Relaxed structures from a DFT study of interstitial H in amorphous Ga-Zn oxide (Ga:Zn = 1:5)

They can include metastable forms and reference structures, such as a clean host or a free molecule. Learned potentials proposed many of the starting structures, and made any amorphous part.

A periodic cell (Ga12HO78Zn60, charge +1), relaxed in HSE06:
151
Lattice="12.428 0 0 0 12.428 0 0 0 12.428" pbc="T T T"
Zn 2.925 1.659 0.03
O 8.946 8.942 0.035
O 5.801 7.711 0.16
O 3.149 3.599 0.356
O 0.145 8.159 0.457
O 9.789 3.503 0.612
Zn 5.853 5.707 0.592
Zn 2.656 11.418 0.637
O 0.643 11.598 0.633
O 6.225 3.645 0.699
Zn 6.589 12.2 0.708
Zn 7.514 7.868 1.013
Zn 8.028 2.796 1.183
Zn 9.451 5.415 1.226
O 8.589 11.834 1.229
O 12.411 4.942 1.313
Zn 1.858 4.633 1.376
Zn 0.156 9.872 1.388
Ga 9.147 10.134 1.453
O 2.685 0.678 1.705
O 7.726 6.036 1.653
O 2.266 6.838 1.656
O 3.799 10.009 1.671
Zn 4.637 3.612 1.943
Zn 0.255 6.834 1.925
Zn 11.209 3.562 1.974
Zn 0.79 0.546 2.13
O 10.795 10.041 2.183
O 5.134 5.424 2.491
Zn 2.705 8.615 2.492
O 7.887 9.242 2.457
O 5.996 12.252 2.557
O 12.23 2.167 2.747
Zn 5.199 10.531 2.831
Zn 4.234 0.747 2.897
O 8.113 2.2 2.988
Zn 8.061 0.239 3.097
Zn 3.421 6.032 3.124
O 1.113 9.518 3.137
O 2.457 4.32 3.22
O 10.062 4.675 3.229
Zn 6.878 5.527 3.416
O 11.759 7.07 3.514
O 4.785 2.521 3.584
Ga 11.061 10.916 3.754
O 0.077 12.09 3.763
Zn 0.953 3.228 3.986
O 3.588 7.732 3.998
Zn 11.175 1.157 4.054
O 9.695 12.105 4.11
Ga 7.66 8.964 4.199
Zn 6.571 2.312 4.297
Zn 9.049 3.375 4.317
Zn 1.733 11.044 4.275
Ga 11.072 5.686 4.443
O 6.004 9.857 4.438
O 3.383 12.123 4.376
O 7.022 7.218 4.458
Zn 0.097 8.452 4.603
H 2.926 0.536 4.656
Zn 3.44 3.391 4.755
O 2.094 1.95 4.92
O 7.27 4.145 4.893
Zn 5.274 7.964 4.854
O 7.223 0.619 5.145
O 12.305 4.426 5.156
O 11.302 9.871 5.208
O 10.179 2.106 5.37
Zn 6.313 11.458 5.519
Zn 2.697 8.169 5.7
O 8.594 9.025 5.752
O 10.206 6.451 5.851
O 1.976 9.951 5.852
Zn 9.042 0.542 5.972
Zn 8.41 6.987 5.952
O 1.004 7.331 5.998
O 2.948 4.499 6.277
Zn 1.222 5.373 6.344
Zn 11.442 3.167 6.502
Ga 10.018 9.919 6.504
O 4.404 7.909 6.586
Zn 1.92 1.552 6.732
Zn 7.041 4.356 6.864
O 7.21 6.368 7.297
O 5.965 10.871 7.27
O 9.203 11.421 7.274
O 10.062 4.105 7.435
O 1.133 12.322 7.436
Zn 5.128 6.433 7.515
Ga 1.901 10.698 7.465
O 0.496 2.637 7.733
O 7.607 2.668 7.731
Zn 10.617 5.89 7.696
Zn 0.326 7.78 7.754
Zn 4.983 9.288 7.845
Zn 3.652 3.702 7.882
O 11.07 9.173 7.881
O 3.582 1.542 7.955
O 5.34 4.616 7.986
Zn 4.567 12.228 8.043
O 0.165 5.83 8.093
Zn 12.187 0.924 8.372
O 10.28 1.398 8.354
O 3.521 10.59 8.385
Ga 9.267 2.919 8.509
Zn 7.438 11.033 8.587
O 1.197 9.407 8.765
Zn 6.446 1.807 8.902
O 9.427 6.715 9.006
Ga 7.424 7.226 8.976
O 5.522 7.778 9.019
Zn 0.557 4.14 9.116
Zn 9.893 12.145 9.119
Zn 9.794 8.546 9.339
O 7.911 9.064 9.288
Ga 12.002 10.061 9.348
O 6 0.027 9.352
Zn 2.544 1.745 9.558
O 2.552 3.773 9.562
O 11.833 11.829 9.661
Zn 5.947 4.716 9.902
Zn 2.802 9.777 10.072
O 5.597 2.877 10.202
O 9.08 3.505 10.256
O 8.579 11.537 10.306
O 7.248 6.027 10.39
Zn 9.126 5.485 10.55
O 11.099 9.15 10.582
O 11.88 3.775 10.67
Zn 4.959 7.313 10.803
Zn 5.036 11.954 10.947
O 1.665 1.21 11.07
Zn 7.801 9.901 11.122
Ga 3.001 4.619 11.161
O 4.622 5.449 11.234
O 3.326 8.35 11.238
Ga 10.444 2.883 11.354
O 1.562 5.72 11.431
O 3.407 11.046 11.36
Zn 0.038 0.214 11.465
O 10.733 1.115 11.658
Zn 12.122 5.29 11.81
Zn 9.043 0.239 11.873
Ga 5.967 2.331 11.862
O 10.309 6.158 12.024
O 6.206 10.64 11.975
Zn 10.769 8.057 12.096
Zn 1.93 7.459 12.178
O 4.799 0.99 12.282
O 7.515 1.397 12.282
Zn 4.689 9.399 12.425

A periodic cell (Ga12HO78Zn60, charge +1), relaxed in r2SCAN:
151
Lattice="12.428 0 0 0 12.428 0 0 0 12.428" pbc="T T T"
Zn 2.953 1.634 0.038
O 9.003 8.891 0.01
Zn 4.716 9.453 0.045
O 5.786 7.739 0.168
O 3.188 3.566 0.335
O 0.127 8.129 0.459
O 9.781 3.476 0.627
Zn 5.85 5.682 0.559
O 0.626 11.596 0.586
O 6.277 3.59 0.733
Zn 2.678 11.473 0.69
Zn 6.577 12.183 0.765
Zn 7.502 7.894 1.02
O 8.7 11.742 1.147
Zn 8.052 2.722 1.238
Zn 9.378 5.405 1.2
Zn 1.909 4.7 1.287
O 0.006 4.964 1.367
Zn 0.231 9.848 1.356
Ga 9.312 10.064 1.429
O 7.659 6.036 1.618
O 2.51 0.764 1.75
O 2.258 6.878 1.677
O 3.839 10.119 1.691
Zn 4.645 3.529 1.912
Zn 0.585 0.592 1.969
Zn 11.201 3.641 1.971
Zn 0.259 6.862 1.991
O 10.94 10.183 2.227
O 5.068 5.382 2.417
Zn 2.831 8.638 2.444
O 8.108 9.146 2.46
O 6.309 12.383 2.675
O 12.012 2.085 2.777
O 8.35 2.072 3.037
Zn 8.223 12.421 2.989
Zn 3.406 6.027 3.111
O 1.176 9.48 3.102
Zn 4.997 10.969 3.056
O 2.407 4.317 3.183
O 9.993 4.691 3.192
Zn 6.763 5.58 3.393
Zn 3.36 1.018 3.493
O 11.683 7.126 3.545
O 4.716 2.499 3.599
Zn 10.377 1.562 3.691
Ga 11.163 11.024 3.827
O 0.375 12.036 3.801
Zn 0.887 3.242 3.892
Zn 6.441 1.716 3.986
O 3.6 7.715 3.996
O 9.783 12.18 4.12
Ga 7.694 8.968 4.177
Zn 2.1 10.832 4.208
O 3.741 11.767 4.307
Zn 8.805 3.587 4.401
Ga 11.027 5.68 4.408
O 6.969 7.252 4.436
O 6.084 9.901 4.405
H 0.452 0.318 4.461
Zn 0.14 8.505 4.59
Zn 3.455 3.525 4.73
O 2.064 1.931 4.756
O 7.127 4.307 4.877
Zn 5.263 8.108 4.855
O 12.293 4.421 5.096
O 11.361 9.938 5.247
O 7.21 0.638 5.405
O 9.986 2.329 5.426
Zn 6.352 11.417 5.575
Zn 2.688 8.017 5.716
O 8.671 8.925 5.719
O 1.971 9.81 5.836
O 10.031 6.12 5.869
Zn 8.318 6.917 5.908
O 0.945 7.285 5.953
Zn 8.97 0.773 6.286
O 2.902 4.487 6.268
Zn 1.177 5.35 6.35
Zn 11.464 3.145 6.407
Ga 10.015 9.901 6.502
Zn 2.004 1.478 6.602
O 4.398 7.905 6.598
Zn 6.908 4.356 6.802
O 1.081 12.251 7.173
O 7.173 6.363 7.332
O 5.959 10.81 7.324
O 9.155 11.348 7.3
Ga 1.907 10.661 7.403
Zn 5.112 6.426 7.522
O 0.552 2.528 7.619
O 7.709 2.781 7.72
Zn 10.632 5.909 7.704
Zn 0.356 7.783 7.742
O 3.54 1.515 7.906
Zn 3.592 3.696 7.887
O 10.652 4.014 7.932
O 11.071 9.12 7.869
Zn 4.944 9.271 7.895
O 5.29 4.595 7.993
Zn 4.598 12.244 8.031
O 10.164 1.285 8.111
O 0.21 5.859 8.094
Zn 12.156 0.84 8.154
O 3.497 10.633 8.388
Ga 9.362 2.922 8.539
Zn 7.447 10.99 8.593
O 1.213 9.397 8.743
Zn 6.554 1.837 8.873
Zn 0.294 4.044 9.001
O 9.435 6.684 9.017
Ga 7.406 7.213 9.004
O 5.492 7.761 9.052
Zn 9.903 12.087 9.096
O 6.034 0.077 9.335
O 7.913 9.03 9.328
Ga 12.009 10.047 9.307
Zn 9.797 8.526 9.353
Zn 2.48 1.743 9.508
O 2.494 3.756 9.535
O 11.863 11.846 9.55
Zn 5.947 4.707 9.9
Zn 2.805 9.83 10.092
O 5.655 2.858 10.196
O 9.073 3.433 10.294
O 8.586 11.507 10.285
O 7.257 5.995 10.415
Zn 9.126 5.434 10.545
O 11.106 9.185 10.584
O 11.939 3.701 10.748
Zn 4.917 7.333 10.836
Zn 5.061 11.978 10.926
O 1.704 1.169 11.062
Ga 3.004 4.572 11.121
O 4.62 5.442 11.227
Zn 7.817 9.888 11.154
O 3.3 8.385 11.256
Zn 0.063 0.209 11.378
Ga 10.457 2.853 11.396
O 3.433 11.077 11.395
O 10.749 1.066 11.603
O 1.601 5.674 11.576
Zn 9.053 0.197 11.835
Zn 12.142 5.261 11.833
Ga 6.01 2.297 11.864
O 10.319 6.099 12.012
Zn 10.79 7.996 12.04
O 6.234 10.672 11.977
Zn 1.929 7.479 12.192
O 4.823 0.966 12.313
O 7.548 1.349 12.314

A periodic cell (Ga12HO78Zn60, charge +1), relaxed in HSE06:
151
Lattice="12.428 0 0 0 12.428 0 0 0 12.428" pbc="T T T"
Zn 2.953 1.642 0.032
O 9.009 8.898 0.017
Zn 4.718 9.46 0.051
O 5.792 7.749 0.165
O 3.187 3.573 0.332
O 0.125 8.132 0.463
O 9.783 3.477 0.62
Zn 5.856 5.692 0.563
O 0.624 11.589 0.586
O 6.282 3.586 0.745
Zn 2.678 11.47 0.693
Zn 6.585 12.189 0.764
Zn 7.506 7.898 1.022
O 8.712 11.737 1.14
Zn 8.06 2.72 1.238
Zn 9.386 5.408 1.203
Zn 1.915 4.708 1.29
O 0.011 4.957 1.366
Zn 0.22 9.848 1.368
Ga 9.312 10.062 1.434
O 7.667 6.042 1.615
O 2.506 0.768 1.738
O 2.258 6.877 1.677
O 3.836 10.114 1.694
Zn 4.655 3.534 1.922
Zn 0.588 0.587 1.966
Zn 11.202 3.635 1.961
Zn 0.257 6.857 1.984
O 10.932 10.182 2.236
O 5.073 5.385 2.416
Zn 2.825 8.637 2.455
O 8.109 9.153 2.462
O 6.318 12.371 2.675
O 12.011 2.086 2.775
O 8.352 2.067 3.037
Zn 8.241 12.426 2.968
Zn 3.414 6.035 3.101
O 1.171 9.474 3.11
Zn 4.993 10.966 3.064
O 2.411 4.323 3.185
O 9.998 4.682 3.185
Zn 6.767 5.592 3.391
Zn 3.345 1.022 3.487
O 11.686 7.108 3.544
O 4.715 2.49 3.6
Zn 10.383 1.558 3.699
Ga 11.165 11.021 3.831
O 0.369 12.037 3.799
Zn 0.888 3.245 3.889
Zn 6.423 1.663 3.968
O 3.608 7.716 3.995
O 9.792 12.176 4.112
Ga 7.694 8.966 4.173
Zn 2.084 10.833 4.224
O 3.727 11.769 4.289
H 0.454 0.322 4.448
Zn 8.799 3.578 4.396
Ga 11.021 5.67 4.404
O 6.966 7.263 4.433
O 6.095 9.905 4.407
Zn 0.127 8.492 4.589
Zn 3.443 3.515 4.729
O 2.054 1.93 4.759
O 7.154 4.348 4.889
Zn 5.264 8.12 4.858
O 12.288 4.419 5.094
O 11.36 9.938 5.246
O 7.207 0.63 5.41
O 9.989 2.328 5.424
Zn 6.371 11.401 5.597
Zn 2.697 8.029 5.708
O 8.681 8.926 5.704
O 10.024 6.113 5.857
Zn 8.311 6.917 5.902
O 1.986 9.817 5.852
O 0.958 7.293 5.956
Zn 8.966 0.777 6.282
O 2.896 4.483 6.267
Zn 1.175 5.356 6.342
Zn 11.46 3.15 6.408
Ga 10.015 9.898 6.496
Zn 1.995 1.474 6.608
O 4.402 7.905 6.597
Zn 6.913 4.359 6.81
O 1.076 12.242 7.174
O 7.177 6.374 7.34
O 5.954 10.806 7.337
O 9.156 11.338 7.295
Ga 1.903 10.66 7.415
Zn 5.128 6.438 7.533
O 0.544 2.518 7.632
O 7.711 2.782 7.729
Zn 10.62 5.901 7.691
Zn 0.373 7.782 7.745
O 3.532 1.516 7.902
Zn 3.594 3.705 7.886
O 10.649 4.007 7.934
O 11.068 9.122 7.863
Zn 4.933 9.268 7.895
O 5.292 4.601 7.991
Zn 4.587 12.241 8.043
Zn 12.144 0.825 8.144
O 10.155 1.279 8.103
O 0.199 5.863 8.085
O 3.488 10.63 8.394
Ga 9.362 2.915 8.536
Zn 7.444 10.983 8.597
O 1.206 9.401 8.746
Zn 6.548 1.846 8.886
Zn 0.266 4.05 8.992
O 9.432 6.678 9.01
Ga 7.405 7.214 9.013
O 5.493 7.763 9.059
Zn 9.902 12.076 9.083
O 6.023 0.083 9.332
Zn 9.795 8.516 9.333
O 7.914 9.026 9.337
Ga 12 10.037 9.302
Zn 2.459 1.775 9.501
O 2.508 3.77 9.54
O 11.854 11.83 9.545
Zn 5.937 4.716 9.9
Zn 2.806 9.837 10.103
O 5.679 2.868 10.215
O 9.086 3.429 10.286
O 8.585 11.514 10.28
O 7.26 5.996 10.413
Zn 9.127 5.434 10.54
O 11.106 9.161 10.566
O 11.935 3.702 10.747
Zn 4.908 7.336 10.843
Zn 5.069 11.983 10.939
O 1.708 1.162 11.054
Ga 3.005 4.579 11.126
O 4.617 5.446 11.23
Zn 7.827 9.895 11.158
O 3.296 8.39 11.261
Zn 0.065 0.206 11.375
Ga 10.458 2.853 11.392
O 3.439 11.08 11.4
O 10.751 1.071 11.598
O 1.602 5.674 11.575
Zn 9.056 0.2 11.831
Zn 12.144 5.253 11.837
Ga 6.015 2.302 11.877
O 10.32 6.099 12.012
Zn 10.791 7.995 12.038
O 6.239 10.676 11.983
Zn 1.924 7.474 12.191
O 4.827 0.978 12.314
O 7.551 1.349 12.318

A periodic cell (Ga12HO78Zn60, charge +1), relaxed in r2SCAN:
151
Lattice="12.428 0 0 0 12.428 0 0 0 12.428" pbc="T T T"
O 8.928 8.864 0.028
Zn 2.939 1.677 0.084
O 5.854 7.659 0.112
Zn 4.809 9.344 0.185
O 3.244 3.65 0.343
O 0.13 8.105 0.456
O 9.815 3.483 0.634
O 6.319 3.716 0.551
O 0.615 11.565 0.604
Zn 2.664 11.481 0.683
Zn 6.564 12.189 0.762
Zn 7.487 7.868 1.132
O 8.697 11.748 1.08
Zn 8.077 2.751 1.172
O 0.038 4.917 1.3
Zn 9.451 5.402 1.309
Zn 1.889 4.543 1.365
Zn 0.183 9.83 1.354
Ga 9.233 10.058 1.425
O 7.647 5.972 1.613
O 2.321 6.971 1.622
O 3.83 10.154 1.655
O 2.499 0.776 1.756
Zn 4.826 3.628 1.805
Zn 11.228 3.572 1.996
Zn 0.325 6.805 1.954
Zn 0.601 0.504 2.054
O 10.862 10.044 2.197
Zn 2.734 8.771 2.477
O 8.042 9.165 2.498
O 6.355 12.256 2.664
O 12.205 2.164 2.799
Zn 8.361 0.136 2.869
O 8.098 2.123 2.978
Zn 3.435 6.169 2.991
O 5.005 5.09 3.149
O 1.081 9.534 3.141
Zn 4.909 11.007 3.115
O 10.04 4.669 3.2
O 2.316 4.477 3.257
O 4.738 2.409 3.382
Zn 6.888 5.544 3.446
Zn 3.283 1.092 3.531
O 11.802 7.025 3.533
Zn 6.358 1.515 3.85
Ga 11.127 10.888 3.791
O 0.113 12.109 3.822
Zn 0.946 3.281 3.964
O 3.564 7.824 3.971
Zn 11.198 1.16 4.148
O 9.736 12.083 4.13
Ga 7.66 9.014 4.236
Zn 8.925 3.33 4.324
Zn 1.808 11.034 4.28
O 3.57 11.791 4.277
Zn 3.844 3.856 4.374
Ga 11.018 5.671 4.449
O 6.972 7.272 4.429
O 6.011 9.898 4.432
Zn 0.117 8.438 4.609
Zn 5.249 8.072 4.818
O 2.244 2.151 4.919
O 7.582 4.526 4.993
O 12.259 4.4 5.175
O 11.301 9.822 5.238
O 7.112 0.631 5.411
O 10.116 2.098 5.394
Zn 6.343 11.382 5.596
Zn 2.695 8.158 5.697
O 8.564 8.965 5.812
H 2.402 3.516 5.912
O 10.192 6.459 5.872
Zn 8.324 6.809 5.862
O 1.887 9.896 5.857
Zn 8.974 0.527 5.98
O 1.004 7.321 6.029
O 2.833 4.348 6.24
Zn 1.059 5.41 6.366
Zn 11.413 3.118 6.506
Ga 9.997 9.855 6.523
Zn 1.98 1.355 6.604
O 4.401 7.881 6.581
Zn 7.094 4.299 6.827
O 9.222 11.397 7.278
O 7.242 6.332 7.397
O 5.991 10.788 7.359
O 1.125 12.271 7.397
O 10.156 4.102 7.549
Zn 5.209 6.426 7.46
Ga 1.893 10.634 7.474
O 0.555 2.603 7.643
Zn 10.565 5.93 7.724
O 7.648 2.683 7.779
O 5.306 4.563 7.839
Zn 0.289 7.791 7.777
Zn 3.704 3.544 7.932
O 11.059 9.133 7.929
Zn 4.984 9.228 7.885
O 3.542 1.476 7.968
O 0.139 5.831 8.122
Zn 4.591 12.177 8.068
Zn 12.227 0.928 8.356
O 10.327 1.394 8.394
O 3.521 10.553 8.382
Ga 9.303 2.908 8.568
Zn 7.448 10.986 8.636
O 1.199 9.384 8.808
Zn 6.506 1.718 8.862
O 5.524 7.711 9.047
Zn 0.534 4.086 9.071
O 9.423 6.695 9.12
Ga 7.435 7.183 9.072
Zn 9.919 12.109 9.075
O 5.991 0.005 9.407
Zn 9.783 8.553 9.413
O 7.894 9.014 9.376
Ga 12.006 10.054 9.387
O 2.535 3.743 9.525
Zn 2.509 1.667 9.581
Zn 5.921 4.668 9.734
O 11.873 11.838 9.652
O 5.593 2.834 10.123
Zn 2.785 9.899 10.134
O 9.067 3.45 10.325
O 8.594 11.491 10.269
O 7.248 5.889 10.503
O 11.862 3.817 10.643
Zn 9.191 5.408 10.601
O 11.086 9.191 10.649
Zn 4.806 7.371 10.79
O 4.616 5.462 11.032
Zn 4.969 11.966 10.985
O 1.594 1.391 11.135
Ga 3 4.62 11.109
Zn 7.775 9.894 11.179
O 3.341 8.515 11.346
O 3.194 11.353 11.267
Zn 0.076 0.211 11.447
Ga 10.487 2.864 11.384
O 1.592 5.757 11.412
O 10.768 1.098 11.681
Zn 9.066 0.224 11.788
Ga 6.008 2.3 11.786
Zn 12.157 5.305 11.81
O 6.161 10.657 11.989
O 10.311 6.114 12.09
Zn 10.758 8.007 12.101
Zn 1.928 7.507 12.161
O 4.815 1.022 12.339
O 7.531 1.362 12.28
Zn 6.334 5.66 12.41

A periodic cell (Ga12HO78Zn60, charge +1), relaxed in HSE06:
151
Lattice="12.428 0 0 0 12.428 0 0 0 12.428" pbc="T T T"
O 8.937 8.873 0.035
Zn 2.934 1.689 0.092
O 5.855 7.667 0.11
Zn 4.802 9.354 0.172
O 3.237 3.659 0.342
O 0.129 8.116 0.461
O 9.819 3.479 0.632
O 6.317 3.716 0.559
O 0.615 11.563 0.602
Zn 2.666 11.481 0.683
Zn 6.571 12.191 0.766
Zn 7.49 7.868 1.127
O 8.703 11.745 1.085
Zn 8.079 2.75 1.169
O 0.032 4.929 1.308
Zn 9.455 5.4 1.308
Zn 1.904 4.62 1.351
Zn 0.171 9.838 1.366
Ga 9.231 10.058 1.432
O 7.653 5.976 1.61
O 2.314 6.949 1.629
O 3.827 10.14 1.656
O 2.5 0.773 1.755
Zn 4.816 3.628 1.806
Zn 11.235 3.574 1.992
Zn 0.305 6.818 1.955
Zn 0.607 0.504 2.054
O 10.853 10.049 2.207
Zn 2.734 8.76 2.482
O 8.045 9.162 2.498
O 6.356 12.249 2.666
O 12.206 2.166 2.799
Zn 8.36 0.136 2.869
O 8.099 2.119 2.974
Zn 3.434 6.172 3.021
O 5 5.086 3.147
O 1.083 9.523 3.143
Zn 4.905 11.002 3.115
O 2.323 4.481 3.246
O 10.043 4.664 3.197
O 4.74 2.402 3.381
Zn 3.282 1.091 3.533
Zn 6.878 5.546 3.45
O 11.785 7.025 3.538
Zn 6.362 1.508 3.846
Ga 11.129 10.893 3.794
O 0.112 12.105 3.815
Zn 0.955 3.288 3.953
O 3.572 7.83 3.975
Zn 11.19 1.159 4.13
O 9.743 12.087 4.126
Ga 7.66 9.005 4.228
Zn 8.921 3.329 4.319
Zn 1.802 11.025 4.287
O 3.563 11.787 4.268
Zn 3.838 3.841 4.361
Ga 11.013 5.666 4.445
O 6.968 7.274 4.431
O 6.026 9.901 4.431
Zn 0.105 8.435 4.609
Zn 5.251 8.092 4.829
O 2.249 2.164 4.923
O 7.565 4.508 4.989
O 12.262 4.405 5.167
O 11.3 9.83 5.237
O 7.119 0.625 5.409
O 10.126 2.101 5.389
Zn 6.356 11.376 5.609
Zn 2.699 8.168 5.697
O 8.579 8.963 5.791
H 2.4 3.523 5.899
O 10.173 6.426 5.868
Zn 8.315 6.825 5.869
O 1.894 9.9 5.869
Zn 8.98 0.531 5.976
O 1.011 7.328 6.025
O 2.824 4.35 6.237
Zn 1.055 5.418 6.359
Zn 11.422 3.121 6.496
Ga 9.998 9.856 6.516
Zn 1.983 1.372 6.617
O 4.401 7.883 6.583
Zn 7.08 4.3 6.824
O 9.218 11.384 7.272
O 7.239 6.336 7.403
O 5.984 10.785 7.364
O 1.124 12.271 7.383
Zn 5.214 6.437 7.475
Ga 1.887 10.641 7.479
O 10.218 4.085 7.6
O 0.558 2.592 7.652
Zn 10.564 5.924 7.719
O 7.655 2.7 7.792
O 5.299 4.569 7.84
Zn 0.318 7.793 7.78
Zn 3.692 3.559 7.924
O 11.056 9.133 7.919
Zn 4.973 9.229 7.887
O 3.545 1.484 7.965
O 0.145 5.843 8.12
Zn 4.585 12.175 8.076
Zn 12.209 0.911 8.33
O 10.311 1.375 8.372
O 3.511 10.555 8.385
Ga 9.313 2.898 8.568
Zn 7.444 10.981 8.636
O 1.193 9.39 8.806
Zn 6.507 1.736 8.875
Zn 0.514 4.087 9.067
O 9.413 6.687 9.111
Ga 7.431 7.18 9.079
O 5.525 7.715 9.053
Zn 9.919 12.094 9.069
O 5.988 0.014 9.397
Zn 9.779 8.541 9.389
O 7.893 9.008 9.382
Ga 11.997 10.041 9.378
O 2.533 3.757 9.526
Zn 2.504 1.7 9.576
O 11.867 11.82 9.642
Zn 5.911 4.67 9.735
O 5.605 2.84 10.14
Zn 2.787 9.899 10.138
O 9.082 3.443 10.321
O 8.592 11.494 10.267
O 7.246 5.889 10.502
Zn 9.19 5.405 10.593
O 11.088 9.159 10.625
O 11.87 3.805 10.656
Zn 4.806 7.366 10.796
O 4.612 5.461 11.033
Zn 4.985 11.976 10.994
O 1.608 1.37 11.13
Ga 3.001 4.619 11.111
Zn 7.784 9.897 11.182
O 3.333 8.504 11.34
O 3.22 11.333 11.278
Zn 0.076 0.209 11.44
Ga 10.489 2.861 11.385
O 1.596 5.746 11.437
O 10.765 1.096 11.668
Zn 9.065 0.222 11.793
Ga 6.008 2.304 11.8
Zn 12.153 5.293 11.819
O 6.169 10.661 11.993
O 10.309 6.113 12.085
Zn 10.76 8.005 12.098
Zn 1.922 7.503 12.169
O 4.815 1.032 12.337
O 7.529 1.362 12.285
Zn 6.339 5.664 12.411

A periodic cell (Ga12HO78Zn60, charge -1), relaxed in r2SCAN:
151
Lattice="12.428 0 0 0 12.428 0 0 0 12.428" pbc="T T T"
O 5.806 7.605 0.218
Zn 4.798 9.315 0.158
O 3.015 3.672 0.378
O 0.155 8.122 0.464
O 6.089 3.524 0.642
Zn 5.849 5.604 0.6
O 0.666 11.583 0.646
H 4.842 12.35 0.6
O 9.729 3.427 0.664
Zn 2.784 11.539 0.686
Zn 6.472 12.051 0.819
Zn 7.569 7.778 0.965
O 8.572 11.719 1.032
Zn 7.911 2.705 1.124
Zn 9.438 5.347 1.248
O 12.366 4.963 1.339
Ga 9.206 10.057 1.338
Zn 0.244 9.84 1.359
Zn 1.811 4.693 1.462
O 2.488 0.9 1.644
O 7.685 5.933 1.623
O 3.775 10.042 1.647
O 2.271 6.841 1.65
Zn 4.549 3.521 1.907
Zn 11.172 3.55 2.013
Zn 0.246 6.876 1.988
Zn 0.614 0.533 2.084
O 10.856 10.035 2.07
O 8.061 9.089 2.393
O 5.114 5.331 2.496
Zn 2.709 8.662 2.502
O 12.146 2.151 2.836
O 6.377 12.23 2.794
Zn 8.335 0.133 2.864
O 8.053 2.111 2.951
Zn 4.894 10.96 3.037
Zn 3.451 6.049 3.107
O 10.036 4.661 3.247
O 1.055 9.45 3.162
O 2.387 4.38 3.308
Zn 6.864 5.507 3.444
Zn 3.239 1.066 3.487
O 4.631 2.496 3.567
O 11.848 7.02 3.634
Ga 11.127 10.852 3.68
O 0.112 12.075 3.785
Zn 6.312 1.587 3.865
Zn 0.9 3.241 4.021
O 3.567 7.737 3.995
O 9.757 12.049 4.002
Ga 7.642 9.008 4.124
O 3.515 11.742 4.13
Zn 11.106 1.097 4.168
Zn 8.907 3.327 4.278
Zn 1.768 10.985 4.251
O 7.011 7.252 4.419
O 5.987 9.86 4.367
Ga 11.038 5.642 4.492
Zn 3.488 3.543 4.804
Zn 5.27 8.038 4.822
Zn 0.076 8.423 4.791
O 2.134 1.99 4.896
O 7.394 4.332 4.92
O 12.273 4.383 5.227
O 11.24 9.86 5.183
O 10.086 2.119 5.414
O 6.931 0.709 5.475
Zn 6.352 11.375 5.505
Zn 2.698 8.129 5.712
O 8.532 9.115 5.719
O 10.205 6.481 5.882
Zn 8.391 7.001 5.897
O 1.878 9.886 5.856
O 1.042 7.266 6.139
Zn 8.673 0.971 6.264
O 3 4.544 6.345
Zn 1.211 5.286 6.39
Ga 9.903 10.137 6.43
Zn 11.448 3.045 6.574
O 4.419 7.865 6.57
Zn 1.968 1.456 6.72
Zn 7.127 4.262 6.814
O 9.081 11.646 7.232
O 7.234 6.36 7.284
O 5.98 10.789 7.284
Zn 5.174 6.355 7.426
O 10.142 4.113 7.492
Ga 1.915 10.658 7.469
O 7.878 2.461 7.62
O 1.186 12.3 7.554
O 0.594 2.627 7.692
Zn 10.681 5.912 7.705
O 3.668 1.502 7.909
Zn 3.724 3.606 7.882
O 5.434 4.53 7.917
Zn 5.014 9.22 7.871
O 10.864 9.51 7.883
Zn 0.706 7.564 8.042
Zn 4.623 12.173 8.022
O 0.228 5.722 8.19
O 3.547 10.529 8.37
O 10.563 1.491 8.639
Ga 9.417 2.925 8.618
Zn 7.448 11.055 8.57
O 1.228 9.315 8.747
Zn 0.114 1.022 8.838
Zn 6.632 1.64 8.794
Ga 7.442 7.22 8.948
O 9.447 6.687 8.993
O 5.502 7.692 9.012
Zn 10 12.149 9.005
Zn 0.644 3.991 9.18
Zn 9.798 8.55 9.233
O 7.91 9.048 9.226
Ga 12.007 10 9.302
O 5.998 12.405 9.401
O 2.649 3.737 9.579
Zn 2.941 1.656 9.728
Zn 6.015 4.774 9.835
O 11.841 11.724 9.77
O 6.311 2.957 10.068
Zn 2.858 9.839 10.12
O 8.646 11.505 10.203
O 9.163 3.549 10.326
O 7.275 6.099 10.43
O 11.32 8.751 10.393
Zn 9.145 5.511 10.57
O 1.332 1.328 10.765
O 11.956 3.747 10.764
Zn 5.005 7.308 10.83
Zn 7.797 9.878 11.04
Zn 4.96 11.999 11.074
Ga 2.987 4.66 11.16
O 4.66 5.401 11.197
O 3.164 11.309 11.246
O 4.22 1.542 11.278
O 1.564 5.815 11.33
O 3.399 8.42 11.299
Ga 10.497 2.853 11.421
Zn 12.389 0.118 11.519
Zn 8.912 0.259 11.742
Ga 5.851 2.317 11.672
O 10.669 1.073 11.771
Zn 12.157 5.329 11.817
O 6.182 10.506 11.864
Zn 10.8 8.005 12.044
O 10.312 6.11 12.07
Zn 1.961 7.507 12.183
O 7.283 1.264 12.286
Zn 2.532 1.786 12.338
O 8.984 8.871 12.339
